Relaxed structures: Y3PtZn3Si2

In Y3PtZn3Si2, every Pt atom was replaced by Cu, Pd or Ag. Each began in the structure of Y3PtZn3Si2, and the atoms and the lattice relaxed within its symmetry.

Y3CuZn3Si2 (P-62m), relaxed in PBEsol:
{"group": "P-62m", "cell": {"a": 6.693, "c": 4.198}, "sites": [["Cu", "1a", 0, 0, 0], ["Si", "2d", "1/3", "2/3", 0.5], ["Y", "3f", 0, 0.4149, 0], ["Zn", "3g", 0, 0.7637, 0.5]]}

Y3AgZn3Si2 (P-62m), relaxed in PBEsol:
{"group": "P-62m", "cell": {"a": 6.772, "c": 4.262}, "sites": [["Ag", "1a", 0, 0, 0], ["Si", "2d", "1/3", "2/3", 0.5], ["Y", "3f", 0, 0.4264, 0], ["Zn", "3g", 0, 0.7553, 0.5]]}
